Relaxed structures: Zr2V3Ir

In Zr2V3Ir, a fraction x of the V atoms was replaced by Mo. Every composition used one cell of 12 atoms with 6 of these sites, and the atoms and the lattice relaxed.

Zr2V3Ir (P63/mmc), relaxed in PBEsol (VASP):
{"group": "P6_3/mmc", "cell": {"a": 5.132, "c": 8.466}, "sites": [["Ir", "2a", 0, 0, 0], ["V", "6h", 0.1702, 0.3404, 0.75], ["Zr", "4f", "1/3", "2/3", 0.0589]]}

Zr2V2MoIr (Cmcm), relaxed in PBEsol (VASP):
{"group": "Cmcm", "cell": {"a": 5.097, "b": 8.863, "c": 8.753}, "sites": [["Ir", "4a", 0, 0, 0], ["Mo", "4c", 0, 0.1746, 0.75], ["V", "8g", 0.2469, 0.4164, 0.75], ["Zr", "8f", 0, 0.3341, 0.0587]]}

Zr2VMo2Ir (Cmcm), relaxed in PBEsol (VASP):
{"group": "Cmcm", "cell": {"a": 5.178, "b": 8.832, "c": 8.878}, "sites": [["Ir", "4a", 0, 0, 0], ["Mo", "8g", 0.2424, 0.4138, 0.25], ["V", "4c", 0, 0.1676, 0.25], ["Zr", "8f", 0, 0.3323, 0.5583]]}

Zr4VMo5Ir2 (Amm2), relaxed in PBEsol (VASP):
{"group": "Amm2", "cell": {"a": 8.916, "b": 5.178, "c": 8.914}, "sites": [["Ir", "4c", 0.2465, 0, 0.9951], ["Mo", "2b", 0.5, 0, 0.1691], ["Mo", "4d", 0, 0.2425, 0.5874], ["Mo", "4e", 0.5, 0.2437, 0.4153], ["V", "2a", 0, 0, 0.8311], ["Zr", "4c", 0.1902, 0, 0.3341], ["Zr", "4c", 0.3071, 0, 0.668]]}

Zr2Mo3Ir (P63/mmc), relaxed in PBEsol (VASP):
{"group": "P6_3/mmc", "cell": {"a": 5.177, "c": 8.981}, "sites": [["Ir", "2a", 0, 0, 0], ["Mo", "6h", 0.1705, 0.341, 0.75], ["Zr", "4f", "1/3", "2/3", 0.0587]]}
